Relaxed structures: amorphous Al73Si17Hf10 oxide

A learned potential made each cell by melting and quenching, and DFT then relaxed it at 0 K.

A cell of the glass, with its volume free (Al28Hf4O62Si6), relaxed in r2SCAN+rVV10:
100
Lattice="10.4891 0 0 0 10.4891 0 0 0 10.4891" pbc="T T T"
O 6.667 5.483 0.057
Al 8.483 4.926 0.322
Al 9.041 9.678 0.357
O 4.116 0.081 0.526
O 1.187 0.147 0.642
Al 5.101 1.556 0.552
O 7.565 8.863 0.569
O 0.911 6.855 0.707
Al 3.804 8.862 0.667
O 4.801 3.339 0.775
O 5.123 7.709 0.805
Al 1.141 8.736 0.833
O 7.658 3.44 0.969
O 1.887 4.287 0.986
Al 3.697 4.67 0.972
O 9.056 0.752 1.164
Al 0.221 1.379 1.498
O 6.316 1.284 1.846
O 9.349 5.539 1.926
O 2.579 8.626 1.883
O 10.115 8.924 1.855
Al 8.052 2.057 1.964
Al 0.71 5.605 2.022
O 9.735 2.712 2.327
O 4.23 5.647 2.295
Si 5.256 6.879 2.288
O 6.802 6.632 2.598
O 1.241 1.409 3.066
Al 8.35 6.219 3.18
O 1.266 6.812 3.193
O 4.695 7.996 3.301
Al 5.905 1.376 3.537
O 1.071 4.436 3.499
Si 9.985 8.94 3.461
Al 0.342 2.869 3.616
Al 2.499 8.112 3.583
O 4.377 2.073 3.921
O 7.505 2.086 3.935
O 8.954 10.096 3.886
O 9.33 7.519 4.013
O 0.944 9.285 4.138
Al 1.932 0.348 4.345
O 3.275 9.721 4.343
O 6.097 10.299 4.402
Al 1.576 5.746 4.609
Al 4.856 9.101 4.609
O 8.215 5.381 4.717
O 2.995 6.803 4.843
Al 7.683 9.847 4.995
O 10.057 2.554 5.167
O 5.278 4.464 5.443
Al 8.389 2.036 5.453
Hf 3.844 3.103 5.471
O 1.992 1.56 5.645
Al 6.918 4.798 5.799
O 7.567 8.319 5.792
O 0.653 6.421 5.949
O 1.871 4.146 6.02
Hf 9.145 6.833 6.067
O 4.997 8.146 6.095
O 8.131 0.473 6.336
Al 0.868 2.666 6.399
Al 3.444 7.363 6.412
O 7.806 3.356 6.531
O 4.569 2.043 6.856
O 7.318 6.109 6.938
O 2.446 8.656 6.893
Al 6.385 7.642 7.059
O 9.745 8.658 7.129
O 9.778 5.007 7.263
Al 1.277 5.392 7.417
O 3.184 5.953 7.469
O 10.016 2.502 7.723
Al 8.413 9.752 7.702
Si 8.861 3.778 7.762
Hf 1.059 8.866 8.136
O 7.139 8.679 8.307
O 1.229 0.391 8.493
Al 4.62 2.452 8.516
O 0.792 6.764 8.545
O 5.329 6.932 8.452
O 1.629 4.048 8.603
O 5.061 4.217 8.591
Si 4.293 5.669 8.682
Al 10.329 1.308 9.041
O 9.027 0.146 9.109
O 8.052 3.909 9.108
O 3.297 1.881 9.476
O 5.999 1.995 9.546
O 2.53 8.961 9.83
Al 2.531 0.391 9.928
O 8.745 6.617 9.897
Si 10.376 6.755 9.919
O 10.33 8.571 9.943
Hf 6.821 7.443 10.012
Si 1.065 3.886 10.093
O 3.581 5.741 10.091
Al 6.365 3.723 10.161
O 10.282 4.915 10.163
O 0.406 2.395 10.348

A cell of the glass, with its volume free (Al28Hf4O64Si7), relaxed in r2SCAN+rVV10:
103
Lattice="10.6118 0 0 0 10.6118 0 0 0 10.6118" pbc="T T T"
O 10.152 0.609 0.143
O 4.55 9.092 0.148
O 7.494 4.914 0.174
Hf 0.824 7.074 0.183
Al 3.041 10.14 0.272
O 5.98 2.795 0.387
O 10.197 3.361 0.815
O 4.149 0.951 0.921
Al 4.051 2.786 1.013
Al 9.095 4.863 0.99
O 2.276 2.893 1.243
O 6.481 7.156 1.222
O 3.841 6.552 1.307
Hf 8.936 9.943 1.296
Al 4.893 7.947 1.54
Si 0.948 3.456 1.873
O 9.259 6.414 1.925
O 0.884 5.094 1.995
O 2.599 9.997 1.99
O 7.739 0.684 2.081
O 0.951 7.676 2.123
Hf 6.736 2.478 2.185
O 8.182 3.928 2.451
Al 7.712 7.078 2.478
Al 4.133 0.169 2.576
O 4.818 3.102 2.659
O 7.873 8.795 2.697
O 5.197 9.277 2.688
O 10.293 9.838 2.792
Al 0.152 6.358 2.931
Al 1.574 9.071 3.043
Al 6.723 10.077 3.238
O 5.669 0.933 3.312
O 0.58 2.741 3.255
O 7.634 6.112 3.894
O 2.826 8.216 3.938
O 3.374 1.031 4.034
O 5.183 6.834 4.113
Al 7.856 4.371 4.223
O 6.929 2.802 4.329
Al 4.813 2.257 4.391
Al 10.083 10.427 4.445
O 1.268 10.196 4.521
O 10.61 6.42 4.621
Si 3.748 7.22 4.772
O 9.409 1.373 4.894
Al 0.043 2.697 4.89
O 7.493 10.296 4.903
O 2.907 5.854 5.022
O 9.439 4.09 5.094
Si 2.312 0.628 5.159
Al 6.515 6.532 5.225
O 3.733 3.324 5.261
Al 7.407 1.442 5.381
O 1.164 4.178 5.66
Si 10.495 5.254 5.711
O 6.832 4.866 5.804
O 9.838 9.268 5.832
O 5.537 1.329 5.932
O 1.298 1.7 5.882
Si 2.842 4.493 5.862
O 7.248 7.721 6.194
O 4.214 7.836 6.198
Al 8.037 9.187 6.2
O 3.064 0.055 6.509
O 7.8 2.164 6.958
O 1.657 8.382 7.033
Al 3.323 8.916 7.143
Al 7.162 3.862 7.162
O 10.163 5.678 7.166
Si 0.168 8.9 7.185
Al 4.731 0.814 7.438
O 3.159 4.662 7.432
O 8.095 10.016 7.802
Hf 1.675 1.436 8.017
O 3.601 2.068 8.127
O 9.785 7.98 8.059
O 0.318 10.316 8.073
O 4.476 9.718 8.23
O 5.858 3.623 8.35
Al 7.67 1.064 8.352
O 8.157 4.492 8.422
Al 4.119 3.732 8.523
Al 9.149 5.969 8.55
O 0.343 2.572 8.728
O 5.996 0.842 8.763
O 7.775 7.094 9.136
Al 8.474 8.708 9.13
O 5.053 6.265 9.598
Al 5.652 9.916 9.643
O 2.057 0.519 9.75
O 8.247 2.136 9.654
Al 7.037 3.539 9.741
O 2.282 6.163 9.886
Al 0.566 10.037 9.879
Al 9.96 2.238 10.101
O 9.989 5.792 10.132
O 3.871 4.142 10.285
Al 6.65 6.378 10.252
O 1.762 8.821 10.333
O 7.344 9.599 10.259
O 9.842 8.757 10.42
Si 3.746 5.827 10.469

A cell of the glass, with its volume free (Al28Hf4O62Si6), relaxed in r2SCAN+rVV10:
100
Lattice="10.4347 0 0 0 10.4347 0 0 0 10.4347" pbc="T T T"
O 2.563 3.723 0.066
O 6.362 5.429 0.225
O 2.462 8.097 0.201
O 6.582 0.594 0.351
Al 1.592 1.804 0.416
Si 9.098 7.733 0.412
Hf 0.763 5.039 0.526
Al 6.068 3.755 0.744
O 7.547 8.083 0.653
O 1.533 0.118 1.03
O 9.761 6.38 0.992
O 0.315 2.991 1.127
O 9.958 8.885 1.241
Al 3.833 8.713 1.344
Al 1.287 8.841 1.304
O 5.249 7.734 1.647
O 4.745 4.384 1.765
Al 7.182 1.034 1.938
O 2.585 2.09 1.911
O 6.954 2.916 1.998
Al 5.498 6.015 1.97
Al 3.115 3.736 2.106
O 2.034 5.236 2.101
O 9.02 1.415 2.259
O 7.716 9.772 2.303
Si 9.867 2.839 2.543
O 2.336 8.097 2.535
Al 6.833 8.204 2.475
O 3.886 10.07 2.529
O 9.201 4.311 2.624
O 7.094 6.386 2.733
Al 9.414 10.093 2.709
Al 2.308 0.575 2.785
Al 2.57 6.537 3.226
Al 8.598 5.757 3.436
O 0.728 10.169 3.357
O 6.235 1.176 3.499
O 4.304 6.176 3.458
Al 6.877 2.779 3.849
O 3.401 3.535 3.845
O 0.215 2.546 3.92
O 6.258 8.757 4.074
O 9.343 7.177 4.168
Hf 4.797 10.37 4.348
O 2.844 0.954 4.444
Al 4.521 4.763 4.451
O 9.021 9.849 4.472
O 1.738 6.359 4.702
O 6.066 4.038 4.763
O 8.162 2.634 5.056
O 8.279 5.212 5.128
Al 0.228 9.927 5.062
Al 7.539 9.261 5.169
Al 9.881 2.456 5.55
Hf 2.978 2.652 5.643
O 4.089 9.169 5.71
O 4.798 1.686 5.822
O 3.69 4.649 5.938
Al 8.959 6.665 5.865
O 1.312 8.748 5.949
O 6.589 10.422 6.028
Si 1.523 7.048 6.089
O 10.345 0.765 6.257
O 1.108 2.955 6.35
O 8.162 8.182 6.448
Hf 7.395 4.139 6.588
Al 2.773 9.581 6.669
O 0.107 6.597 6.771
Si 5.832 1.09 6.89
O 2.534 0.836 7.112
O 2.657 6.72 7.202
O 9.194 3.105 7.285
Al 0.997 1.545 7.435
O 6.764 2.23 7.566
O 5.799 5.124 7.627
Al 3.925 5.212 7.556
O 8.403 5.736 7.551
O 3.407 3.513 8.021
Al 7.893 8.404 8.153
O 5.203 0.517 8.278
O 2.864 9.041 8.34
Al 9.969 6.055 8.424
O 7.638 10.01 8.83
Si 9.495 2.965 8.893
O 6.4 7.803 8.857
Al 2.648 7.327 9.023
O 0.401 1.955 9.066
O 4.054 6.19 9.127
Al 5.85 6.155 9.125
Al 3.784 10.338 9.135
Al 6.999 1.293 9.2
O 9.263 7.669 9.181
O 1.153 6.254 9.34
O 9.945 4.46 9.361
Si 3.643 2.951 9.5
O 3.008 1.423 9.685
O 8.224 2.464 9.716
O 5.202 2.895 9.933
Al 6.433 9.265 10.11
O 4.657 9.434 10.341

A cell of the glass, with its volume free (Al28Hf3O62Si7), relaxed in r2SCAN+rVV10:
100
Lattice="10.2986 0 0 0 10.2986 0 0 0 10.2986" pbc="T T T"
O 3.621 2.191 0.044
O 6.407 9.221 0.13
O 1.111 2.762 0.193
Si 4.952 8.657 0.289
O 6.116 1.768 0.357
Al 0.542 4.45 0.499
O 1.517 0.455 0.586
O 8.767 1.332 0.621
O 7.688 6.791 0.572
Al 0.383 7.193 0.565
O 2.057 7.874 0.568
Al 7.981 8.522 0.564
Al 7.645 2.71 0.887
O 4.992 7.181 1.027
O 5.148 4.433 1.15
O 4.088 9.841 1.091
Al 3.631 3.572 1.197
O 9.481 3.472 1.436
Al 2.317 9.401 1.428
Al 4.899 1.141 1.466
Al 0.064 1.808 1.474
O 9.82 8.516 1.458
O 10.178 5.819 1.56
O 2.288 4.5 1.792
O 7.167 3.437 2.373
O 7.703 9.094 2.379
O 3.989 2.321 2.518
Hf 8.726 4.842 2.8
Al 5.395 6.874 2.773
O 1.037 2.144 2.941
O 6.835 5.835 2.934
Si 9.334 9.175 2.866
O 9.614 0.456 2.987
O 5.942 0.724 2.982
Al 5.755 4.367 2.956
O 2.186 9.417 3.109
O 4.345 5.599 3.349
Al 2.694 5.011 3.43
O 5.348 8.462 3.415
Si 6.503 9.547 3.437
Al 2.543 1.978 3.838
O 9.108 3.238 4.157
O 9.444 8.252 4.177
Al 10.054 1.677 4.288
Al 5.277 1.717 4.392
O 5.64 3.477 4.518
O 2.749 3.579 4.54
O 9.329 5.65 4.542
O 3.759 0.837 4.591
O 1.65 5.787 4.564
Al 2.484 9.752 4.788
O 7.245 9.682 4.851
O 1.35 0.864 5.07
Al 0.265 6.825 5.193
O 1.49 8.229 5.419
O 7.131 6.911 5.636
Al 8.231 8.268 5.62
Al 9.413 4.228 5.656
O 9.186 1.063 5.812
Al 1.798 4.414 5.849
O 6.28 1.639 5.873
O 0.54 3.094 6.016
Al 6.301 3.458 6.229
Al 7.584 0.578 6.423
O 5.349 5.211 6.577
O 0.405 5.381 6.638
O 9.593 7.543 6.574
O 2.963 9.533 6.711
O 8.015 3.868 6.789
Si 6.122 6.712 6.841
O 5.063 7.904 6.831
Hf 0.634 1.3 7.001
Si 1.682 8.54 7.002
O 7.986 9.291 7.12
O 2.859 4.366 7.225
O 0.537 9.53 7.649
Al 4.392 9.205 7.716
Si 4.315 4.595 7.758
O 5.267 3.233 7.905
O 2.014 7.244 7.917
Al 9.328 8.495 8.078
O 7.309 1.403 8.212
O 2.104 1.46 8.332
O 6.747 6.439 8.326
O 4.841 0.353 8.418
O 9.647 1.927 8.441
Al 0.497 5.867 8.352
Al 8.654 3.489 8.463
Al 5.685 1.728 8.885
O 9.889 4.53 9.1
O 4.281 5.554 9.087
O 9.998 7.246 9.195
Al 8.568 0.772 9.284
O 4.067 8.272 9.262
Al 2.904 6.849 9.498
O 8.793 9.39 9.528
O 7.432 3.847 9.758
O 1.613 5.638 9.808
Si 2.125 1.654 9.899
Hf 6.352 5.631 10.106

A cell of the glass, with its volume free (Al28Hf4O64Si7), relaxed in r2SCAN+rVV10:
103
Lattice="10.4492 0 0 0 10.4492 0 0 0 10.4492" pbc="T T T"
Al 7.994 3.987 0.146
O 8.336 10.029 0.296
O 3.738 4.399 0.619
O 3.048 7.326 0.56
Si 8.842 1.128 0.708
Al 9.975 6.02 0.734
O 6.96 7.961 0.719
O 5.57 10.443 0.806
Al 2.887 2.776 0.911
O 1.178 5.537 0.941
O 1.277 9.051 0.931
O 10.433 1.04 0.964
O 6.825 5.195 1.046
Al 5.335 3.732 1.203
O 9.384 4.386 1.201
O 2.421 0.896 1.38
O 4.46 2.184 1.41
Al 6.979 9.629 1.373
Si 7.146 6.65 1.64
Si 2.411 8.272 1.727
Al 4.133 0.477 1.837
O 8.782 6.797 2.001
O 7.971 1.358 2.068
O 1.757 3.134 2.204
O 3.852 9.028 2.177
Al 0.3 4.1 2.325
Al 0.966 1.486 2.483
O 5.951 6.744 2.857
O 5.454 3.746 3.038
O 10.086 2.616 3.133
O 1.819 7.658 3.119
O 6.816 9.208 3.099
Al 5.199 8.372 3.198
O 0.808 0.058 3.45
O 0.356 5.531 3.454
O 4.363 0.689 3.574
Al 8.593 1.967 3.701
Al 9.328 6.49 3.68
Al 5.331 5.284 3.876
O 8.067 5.411 4.048
Al 4.803 2.366 4.117
O 3.757 6.058 4.14
Al 1.922 6.025 4.206
O 9.428 8.14 4.318
Al 8.019 9.255 4.502
Hf 1.048 9.065 4.629
O 8.475 0.491 4.65
O 3.351 3.072 4.72
O 4.583 8.587 4.79
O 7.881 2.977 4.986
Al 4.407 10.383 5.293
Si 7.623 4.582 5.384
O 6.012 4.869 5.403
O 5.59 1.422 5.452
O 1.016 2.014 5.565
O 1.512 4.73 5.592
O 1.959 7.249 5.574
Al 3.888 7.163 5.647
O 2.605 10.039 5.587
Si 2.123 3.169 5.739
O 7.042 9.279 5.945
Hf 7.352 0.988 6.444
O 0.172 9.552 6.405
O 8.449 5.199 6.609
Al 0.337 0.947 6.768
O 3.458 5.783 6.79
O 5.321 7.223 6.886
Al 1.657 5.883 7.039
O 4.509 10.153 7.137
O 9.183 1.331 7.259
O 2.65 3.096 7.288
Al 2.798 9.978 7.382
O 0.111 6.727 7.498
Al 6.445 8.585 7.541
O 7.194 2.646 7.675
Si 4.722 5.963 7.804
Al 0.492 8.441 7.782
O 1.547 0.581 8.035
O 0.168 3.155 8.05
O 2.306 8.341 8.039
Al 8.866 6.111 8.107
O 5.697 4.817 8.182
O 7.931 7.758 8.17
O 6.941 10.346 8.186
Al 8.896 2.881 8.264
Si 1.656 3.373 8.542
Al 5.868 3.195 8.662
O 4.643 2.007 8.774
O 1.837 5.011 8.786
O 8.574 4.582 9.046
O 5.323 8.576 9.02
O 10.265 9.347 9.139
Hf 5.228 0.218 9.192
O 3.941 6.398 9.153
Al 3.662 8.139 9.431
Al 8.715 8.554 9.618
O 3.292 9.942 9.679
O 1.958 2.489 9.873
O 9.395 6.929 9.877
O 8.684 2.248 10.018
Hf 1.373 0.166 10.102
O 6.411 3.185 10.362
Al 2.687 5.643 10.359

A cell of the glass, with its volume free (Al28Hf4O62Si6), relaxed in r2SCAN+rVV10:
100
Lattice="10.3996 0 0 0 10.3996 0 0 0 10.3996" pbc="T T T"
O 1.623 6.744 0.128
Al 8.474 5.706 0.26
Al 3.503 6.701 0.262
O 8.237 1.052 0.394
Al 1.914 0.104 0.506
Al 1.238 5.059 0.612
O 7.291 4.5 0.735
Al 4.124 1.873 0.867
Si 5.76 4.7 1.081
Al 4.998 9.556 1.066
O 3.012 5.214 1.223
O 3.99 8.081 1.331
O 8.797 9.359 1.517
O 2.523 1.535 1.61
O 4.848 3.424 1.645
O 8.86 6.772 1.608
O 9.366 2.584 1.817
Si 8.913 0.647 1.933
O 5.228 0.793 1.867
O 1.792 9.441 1.872
O 0.546 4.931 2.223
Si 8.175 8.139 2.32
O 5.538 5.575 2.428
O 6.561 8.147 2.459
O 10.353 0.521 2.637
Al 3.861 4.872 2.711
Al 2.593 8.145 2.742
O 7.77 0.747 3.021
Al 10.16 3.569 3.024
Al 6.278 1.535 3.119
Al 10.067 6.298 3.057
Hf 1.702 0.657 3.399
O 3.693 6.725 3.414
O 1.273 7.047 3.466
Al 5.513 7.112 3.49
O 8.93 7.707 3.75
O 1.041 2.725 3.846
O 6.735 3.16 3.808
O 9.122 4.866 3.812
O 2.944 9.364 4.054
O 3.196 4.397 4.246
Al 7.475 4.651 4.406
Al 2.405 6.11 4.591
O 6.603 6.157 4.633
O 5.83 1.053 4.73
O 5.268 8.175 4.967
O 0.593 0.586 5.194
O 3.005 1.508 5.242
Al 2.032 3.324 5.168
Al 6.885 2.362 5.535
O 1.254 5.037 5.532
Al 9.013 8.055 5.478
Al 3.623 8.766 5.585
O 8.753 9.692 5.724
Al 4.6 1.068 5.93
O 8.549 1.831 5.935
O 3.144 7.027 5.94
Si 9.57 0.6 6.032
O 7.445 4.031 6.035
Al 6.219 7.169 6.046
O 10.391 7.193 5.958
Al 1.726 0.833 6.619
Si 0.411 5.844 6.702
O 7.787 7.576 6.748
O 5.463 2.35 6.79
O 1.538 2.78 6.807
O 2.322 9.432 6.783
O 4.695 9.881 6.755
O 9.58 5.096 7.363
O 0.043 0.486 7.469
Al 8.354 3.888 7.518
Al 3.468 6.312 7.515
O 5.369 6.589 7.465
O 3.672 4.62 7.839
O 1.544 6.226 7.849
O 2.882 1.14 8.052
Al 8.389 7.944 8.389
Hf 3.555 9.684 8.426
Al 5.742 2.664 8.503
Hf 2.628 3.131 8.491
O 6.737 4.148 8.483
O 8.921 2.665 8.586
O 10.099 8.078 8.698
Al 6.158 5.762 8.794
O 6.429 1.163 8.943
O 3.431 7.526 8.923
O 8.389 9.698 8.874
Al 1.359 7.575 9.028
Al 10.299 9.946 8.952
O 7.643 6.646 9.354
O 1.654 9.348 9.381
O 4.348 2.68 9.634
Si 7.301 0.142 9.775
O 1.464 3.485 10.049
O 0.404 0.836 10.169
Hf 9.855 2.7 10.237
O 9.897 4.832 10.289
O 5.122 5.694 10.256
O 6.294 9.389 10.322
O 3.753 0.063 10.38
